Relaxed crystal structures

Au3SbS3 (R3c), relaxed in r2SCAN+rVV10:
{"group": "R3c", "cell": {"a": 10.756, "c": 9.216}, "sites": [["Au", "18b", 0.2156, 0.2754, 0.193], ["Sb", "6a", 0, 0, 0.016], ["S", "18b", 0.2246, 0.1182, 0.3596]]}

Au3AsS3 (R3c), relaxed in r2SCAN+rVV10:
{"group": "R3c", "cell": {"a": 10.741, "c": 8.98}, "sites": [["Au", "18b", 0.2156, 0.2866, 0.193], ["As", "6a", 0, 0, -0.011], ["S", "18b", 0.2117, 0.1156, 0.353]]}

Au3BS3 (P-3m1), relaxed in r2SCAN+rVV10:
{"group": "P-3m1", "cell": {"a": 10.259, "c": 3.971}, "sites": [["Au", "6g", 0.3587, 0, 0], ["B", "2d", "1/3", "2/3", 0.2098], ["S", "6i", 0.2313, 0.7687, 0.2577]]}

Au3BS3 (P-1), relaxed in r2SCAN+rVV10:
{"group": "P-1", "cell": {"a": 8.242, "b": 10.726, "c": 4.55, "alpha": 103.25, "beta": 85.47, "gamma": 123.65}, "sites": [["Au", "2i", 0.3496, 0.0186, 0.153], ["Au", "2i", 1.0023, 0.362, 0.0127], ["Au", "2i", 0.6287, 0.6036, 0.8098], ["B", "2i", 0.3436, 0.7097, 0.2573], ["S", "2i", 0.2254, 0.8152, 0.3851], ["S", "2i", 0.238, 0.535, 0.4095], ["S", "2i", 0.572, 0.7863, 0.075]]}

Cu3AsS3 (R3c), relaxed in r2SCAN+rVV10:
{"group": "R3c", "cell": {"a": 10.241, "c": 8.129}, "sites": [["Cu", "18b", 0.302, 0.316, 0.2], ["As", "6a", 0, 0, 0.0007], ["S", "18b", 0.2294, 0.1199, 0.3668]]}

Au3AsS3 (P-3m1), relaxed in r2SCAN+rVV10:
{"group": "P-3m1", "cell": {"a": 10.159, "c": 4.213}, "sites": [["Au", "6g", 0.3352, 0, 0], ["As", "2d", "1/3", "2/3", 0.0122], ["S", "6i", 0.2213, 0.7787, 0.2933]]}

Au3AsS3 (P-43m), relaxed in r2SCAN+rVV10:
{"group": "P-43m", "cell": {"a": 9.533}, "sites": [["Au", "12h", 0.2533, 0.5, 0], ["As", "4e", 0.2516, 0.2516, 0.2516], ["S", "12i", 0.2419, 0.2419, 0.491]]}
